Relaxed point defects in ZrNi3P2 (C2/m)

Each is one defect in a periodic cell, named by the atoms that it adds and removes. Nearby atoms may have rearranged, and its site needn't be the most stable one. Unless it was free, the lattice is the bulk crystal's, which may come from another functional.

One Ni vacancy (Ni53P36Zr18), relaxed in r2SCAN:
107
Lattice="0 10.7974 0 -4.8436 -5.3987 -8.5875 -4.9012 21.5948 17.1806" pbc="T T T"
Zr -4.843 5.399 -8.564
Ni -5.054 -1.79 -5.685
Ni -5.054 1.79 -5.685
Ni -4.912 5.399 -5.636
P -3.922 0 -4.65
P -3.906 3.622 -4.644
P -3.906 7.175 -4.644
Ni -6.062 10.797 -4.273
Ni -2.21 0 -3.377
Ni -2.198 3.606 -3.39
Ni -2.198 7.191 -3.39
Zr -4.334 1.811 -2.594
Zr -4.332 5.399 -2.591
Zr -4.334 8.986 -2.594
Ni -1.358 1.8 -1.796
P -6.258 3.602 -1.797
Ni -1.363 5.399 -1.827
P -6.258 7.195 -1.797
Ni -1.358 8.998 -1.796
P -6.258 10.797 -1.809
P -2.556 3.596 -1.149
P -2.556 7.202 -1.149
P -2.565 10.797 -1.147
Ni -4.618 3.596 -0.273
Ni -4.618 7.202 -0.273
Ni -4.627 10.797 -0.276
Zr -0.009 3.608 -0.001
Zr -0.009 7.19 -0.001
Zr -7.29 8.999 -0.003
Zr -7.29 12.596 -0.003
Ni -2.67 5.399 0.272
Ni -2.649 9.003 0.298
Ni -2.649 12.592 0.298
P -4.731 5.399 1.154
P -4.722 9 1.159
P -4.722 12.595 1.159
P -1.029 5.399 1.798
Ni -5.952 7.201 1.798
P -0.998 9.006 1.82
Ni -5.948 10.797 1.803
P -0.998 12.589 1.82
Ni -5.952 14.393 1.798
Zr -2.956 7.197 2.581
Zr -2.936 10.797 2.585
Zr -2.956 14.398 2.581
Ni -7.54 9.009 2.895
Ni -7.54 12.585 2.895
Ni -7.525 16.196 2.886
Ni -5.092 8.999 3.379
Ni -5.092 12.595 3.379
Ni -5.088 16.196 3.376
P -6.403 10.797 3.948
P -6.387 14.395 3.94
P -6.387 17.997 3.94
Ni -1.246 9.011 4.233
Ni -1.246 12.584 4.233
Ni -8.53 21.595 4.38
P -3.37 9.002 4.645
P -3.37 12.593 4.645
P -3.362 16.196 4.637
Ni -4.664 10.797 5.21
Ni -4.664 14.397 5.209
Ni -4.664 17.996 5.209
Ni -2.223 10.797 5.701
Ni -2.223 14.382 5.692
Ni -2.223 18.01 5.692
Zr -6.789 12.602 6.007
Zr -6.787 16.196 6.007
Zr -6.789 19.79 6.007
Ni -3.801 12.597 6.791
P -8.715 14.402 6.807
Ni -3.783 16.196 6.775
P -8.715 17.99 6.807
Ni -3.801 19.795 6.791
P -8.735 21.595 6.775
P -5.015 14.4 7.435
P -5.015 17.992 7.435
P -5.024 21.595 7.432
Ni -7.077 14.411 8.314
Ni -7.077 17.981 8.314
Ni -7.087 21.595 8.302
Zr -2.458 21.595 8.591
Ni -5.104 16.196 8.835
Ni -5.135 19.792 8.862
Ni -5.135 23.397 8.862
P -7.19 19.792 9.738
P -7.19 23.397 9.738
P -7.167 16.196 9.813
P -3.489 16.196 10.377
Ni -8.367 17.969 10.403
P -3.5 19.784 10.392
Ni -8.391 21.595 10.389
P -3.5 23.406 10.392
Ni -8.367 25.221 10.403
Zr -5.459 17.929 11.191
Zr -5.419 21.595 11.165
Zr -5.459 25.26 11.191
Ni -7.523 19.78 11.961
Ni -7.523 23.409 11.961
Ni -3.684 19.795 12.879
Ni -3.684 23.394 12.879
P -5.816 19.797 13.243
P -5.816 23.393 13.243
P -5.93 26.994 13.151
Ni -4.677 21.595 14.301
Ni -4.683 25.172 14.312
Ni -4.683 28.815 14.312
